Relaxed structures from a DFT study of these cases:
- P in place of one Co atom in the top plane of the Co/Si-terminated CoSi2(110) surface
- P in place of one Co atom 1.9 Å below the Co/Si-terminated CoSi2(110) surface
- P in place of one Co atom 3.8 Å below the Co/Si-terminated CoSi2(110) surface

They can include metastable forms, forms that only their symmetry keeps from distorting, and reference structures, such as a clean host or a free molecule. Many lattices were held, and may come from another functional. Learned potentials proposed many of the starting structures, and made any amorphous part.

A slab (23 Co, 1 P and 48 Si atoms), relaxed in rev-vdW-DF2 with the first 24 atoms held:
72
Lattice="9.2596 0 0 -3.0865 8.73 0 0 0 23" pbc="T T F"
Si 0.772 1.091 5.5
Co 3.086 1.091 5.5
Si 5.401 1.091 5.5
Co 0 3.274 5.5
Si 2.315 3.274 5.5
Si 6.945 3.274 5.5
Si -0.772 5.456 5.5
Si 3.858 5.456 5.5
Co 6.173 5.456 5.5
Si 0.772 7.639 5.5
Co 3.086 7.639 5.5
Si 5.402 7.639 5.5
Co 0 0 7.39
Si 2.315 0 7.39
Si 6.945 0 7.39
Si -0.772 2.183 7.39
Si 3.858 2.183 7.39
Co 6.173 2.183 7.39
Si 0.772 4.365 7.39
Co 3.087 4.365 7.39
Si 5.401 4.365 7.39
Si -2.315 6.548 7.39
Co 0 6.548 7.39
Si 2.315 6.548 7.39
Si 0.767 1.085 9.298
Co 3.088 1.089 9.275
Si 5.397 1.1 9.292
Co -0.003 3.275 9.274
Si 2.313 3.272 9.292
Si 6.935 3.275 9.292
Si -0.762 5.456 9.292
Si 3.86 5.459 9.292
Co 6.176 5.456 9.274
Si 0.775 7.63 9.292
Co 3.084 7.642 9.274
Si 5.406 7.646 9.298
Co 0 0.001 11.212
Si 6.929 0.009 11.156
Si 3.835 2.169 11.194
Co 6.155 2.195 11.192
Si 8.474 2.194 11.157
Si 0.767 4.339 11.194
Co 3.087 4.365 11.186
Si 5.406 4.391 11.193
Si -2.302 6.537 11.156
Co 0.017 6.535 11.193
Si 2.337 6.56 11.193
Si -0.757 8.721 11.157
Si 0.761 1.077 13.072
Co 3.035 1.051 13.066
Si 5.384 1.128 13.105
Co -0.021 3.213 13.066
Si 2.32 3.281 13.113
Si 6.905 3.278 13.105
Si 3.853 5.45 13.113
Si -0.732 5.453 13.105
Co 6.194 5.517 13.063
Si 0.788 7.602 13.105
Co 3.136 7.679 13.063
Si 5.41 7.652 13.07
Si 3.801 2.161 14.981
Co 6.126 2.216 14.996
Si 0.77 4.305 14.982
Co 3.087 4.366 14.973
Si 5.404 4.427 14.981
Co 0.047 6.515 14.997
Si 2.372 6.571 14.981
Si 6.698 0.004 15.075
Si 8.4 2.419 15.077
Si -2.229 6.315 15.076
Si -0.52 8.726 15.078
P 6.169 8.724 15.184

A slab (23 Co, 1 P and 48 Si atoms), relaxed in rev-vdW-DF2 with the first 24 atoms held:
72
Lattice="9.2596 0 0 -3.0865 8.73 0 0 0 23" pbc="T T F"
Si 0.772 1.091 5.5
Co 3.086 1.091 5.5
Si 5.401 1.091 5.5
Co 0 3.274 5.5
Si 2.315 3.274 5.5
Si 6.945 3.274 5.5
Si -0.772 5.456 5.5
Si 3.858 5.456 5.5
Co 6.173 5.456 5.5
Si 0.772 7.639 5.5
Co 3.086 7.639 5.5
Si 5.402 7.639 5.5
Co 0 0 7.39
Si 2.315 0 7.39
Si 6.945 0 7.39
Si -0.772 2.183 7.39
Si 3.858 2.183 7.39
Co 6.173 2.183 7.39
Si 0.772 4.365 7.39
Co 3.087 4.365 7.39
Si 5.401 4.365 7.39
Si -2.315 6.548 7.39
Co 0 6.548 7.39
Si 2.315 6.548 7.39
Si 0.769 1.073 9.306
Co 3.087 1.091 9.275
Si 5.404 1.109 9.307
Co 0.007 3.268 9.285
Si 2.331 3.282 9.306
Si 6.955 3.252 9.28
Si -0.748 5.453 9.28
Si 3.835 5.459 9.279
Co 6.173 5.456 9.312
Si 0.755 7.631 9.307
Co 3.079 7.644 9.285
Si 5.391 7.66 9.279
Si 5.366 4.315 11.084
Si -2.279 6.598 11.084
Si 2.332 0.024 11.179
Si 6.916 0.008 11.171
Si -0.743 2.174 11.171
Si 3.841 2.158 11.179
Co 6.178 2.215 11.231
Si 0.789 4.341 11.171
Co 3.116 4.381 11.23
Co -0.029 6.531 11.231
Si 2.298 6.571 11.171
Co 6.168 8.697 11.23
Co 3.086 1.091 13.049
Co -0.011 3.281 13.054
Co 3.098 7.631 13.054
Si 0.779 1.092 13.152
Si 5.395 1.09 13.152
Si 6.995 3.113 13.158
Si 2.316 3.267 13.152
Si 3.69 5.45 13.158
Si -0.604 5.462 13.158
P 6.173 5.456 13.174
Si 0.77 7.645 13.152
Si 5.352 7.799 13.158
Si 2.356 0.058 15.017
Si 3.817 2.124 15.017
Co 6.183 2.209 15.009
Co 3.109 4.383 15.008
Co -0.022 6.529 15.008
Co 6.163 8.703 15.008
Si -0.702 2.223 15.061
Si 0.756 4.285 15.061
Si 2.331 6.627 15.061
Si 3.789 8.688 15.061
Si 5.405 4.369 15.244
Si 6.941 6.543 15.244

A slab (23 Co, 1 P and 48 Si atoms), relaxed in rev-vdW-DF2 with the first 24 atoms held:
72
Lattice="9.2596 0 0 -3.0865 8.73 0 0 0 23" pbc="T T F"
Si 0.772 1.091 5.5
Co 3.086 1.091 5.5
Si 5.401 1.091 5.5
Co 0 3.274 5.5
Si 2.315 3.274 5.5
Si 6.945 3.274 5.5
Si -0.772 5.456 5.5
Si 3.858 5.456 5.5
Co 6.173 5.456 5.5
Si 0.772 7.639 5.5
Co 3.086 7.639 5.5
Si 5.402 7.639 5.5
Co 0 0 7.39
Si 2.315 0 7.39
Si 6.945 0 7.39
Si -0.772 2.183 7.39
Si 3.858 2.183 7.39
Co 6.173 2.183 7.39
Si 0.772 4.365 7.39
Co 3.087 4.365 7.39
Si 5.401 4.365 7.39
Si -2.315 6.548 7.39
Co 0 6.548 7.39
Si 2.315 6.548 7.39
Si 0.768 1.063 9.302
Co 3.087 1.091 9.294
Si 5.405 1.119 9.302
Co 0.025 3.256 9.293
Si 2.34 3.286 9.302
Si 6.956 3.27 9.268
Si -0.765 5.447 9.268
Si 3.852 5.465 9.268
Co 6.173 5.456 9.301
Si 0.746 7.626 9.302
Si 5.391 7.642 9.268
Co 3.062 7.656 9.293
Si 6.929 0.035 11.164
Si -0.756 2.147 11.164
Si 3.863 2.188 11.163
Co 6.183 2.244 11.199
Si 0.81 4.362 11.164
Co 3.141 4.394 11.199
Si 5.425 4.397 11.201
Co -0.054 6.518 11.199
Si 6.922 6.515 11.201
Si 2.277 6.55 11.164
Si -0.776 8.724 11.163
Co 6.163 8.669 11.199
Co 3.086 1.091 13.018
Co -0.038 3.3 13.024
Co 3.124 7.612 13.025
Si 0.777 1.105 13.072
Si 5.396 1.077 13.072
Si 2.304 3.264 13.072
Si 6.935 3.302 13.101
Si -0.802 5.456 13.101
Si 3.888 5.457 13.101
Si 0.783 7.648 13.072
Si 5.411 7.61 13.101
Si 5.366 4.315 14.813
Si -2.279 6.598 14.811
Co 0.002 0.027 14.9
Si 6.927 0.017 14.916
Si -0.754 2.166 14.916
Co 6.171 2.156 14.901
Si 0.793 4.353 14.916
Co 3.061 4.355 14.901
Co 0.025 6.558 14.9
Si 2.293 6.559 14.916
Si 2.35 0.051 15.009
Si 3.822 2.133 15.009
P 6.172 5.459 16.522

A slab (23 Co, 1 P and 48 Si atoms), relaxed in rev-vdW-DF2 with the first 24 atoms held:
72
Lattice="9.2596 0 0 -3.0865 8.73 0 0 0 23" pbc="T T F"
Si 0.772 1.091 5.5
Co 3.086 1.091 5.5
Si 5.401 1.091 5.5
Co 0 3.274 5.5
Si 2.315 3.274 5.5
Si 6.945 3.274 5.5
Si -0.772 5.456 5.5
Si 3.858 5.456 5.5
Co 6.173 5.456 5.5
Si 0.772 7.639 5.5
Co 3.086 7.639 5.5
Si 5.402 7.639 5.5
Co 0 0 7.39
Si 2.315 0 7.39
Si 6.945 0 7.39
Si -0.772 2.183 7.39
Si 3.858 2.183 7.39
Co 6.173 2.183 7.39
Si 0.772 4.365 7.39
Co 3.087 4.365 7.39
Si 5.401 4.365 7.39
Si -2.315 6.548 7.39
Co 0 6.548 7.39
Si 2.315 6.548 7.39
Si 0.806 1.14 9.19
Si 5.367 7.59 9.19
Co 3.065 1.085 9.296
Si 5.385 1.116 9.291
Co 0.001 3.252 9.296
Si 2.331 3.296 9.3
Si 6.916 3.28 9.291
Si -0.742 5.45 9.291
Si 3.843 5.434 9.3
Co 6.172 5.478 9.296
Si 0.788 7.614 9.291
Co 3.108 7.645 9.296
Si 2.462 0.004 11.194
Si 3.867 2.187 11.209
Co 6.186 2.173 11.22
Si -0.817 2.321 11.195
Si 0.773 4.375 11.209
Co 3.087 4.365 11.201
Si 5.4 4.355 11.209
Si 6.99 6.409 11.195
Si 2.307 6.543 11.209
Co -0.013 6.557 11.22
Si 3.712 8.726 11.194
P 0 0 11.256
Co 3.055 1.077 13.051
Co -0.002 3.239 13.051
Si 2.332 3.297 13.149
Si 3.841 5.433 13.149
Co 6.176 5.491 13.051
Co 3.118 7.653 13.051
Si 5.388 1.113 13.184
Si 6.92 3.279 13.183
Si -0.746 5.451 13.183
Si 0.785 7.617 13.184
Si 0.814 1.149 13.378
Si 5.36 7.581 13.378
Si 3.808 2.136 15.031
Co 6.154 2.197 15.025
Si 0.746 4.304 15.028
Co 3.087 4.365 15.009
Si 5.428 4.425 15.029
Co 0.02 6.533 15.025
Si 2.366 6.595 15.031
Co 0 0 15.079
Si 2.395 0.034 15.09
Si -0.768 2.267 15.087
Si 6.941 6.463 15.087
Si 3.778 8.697 15.09
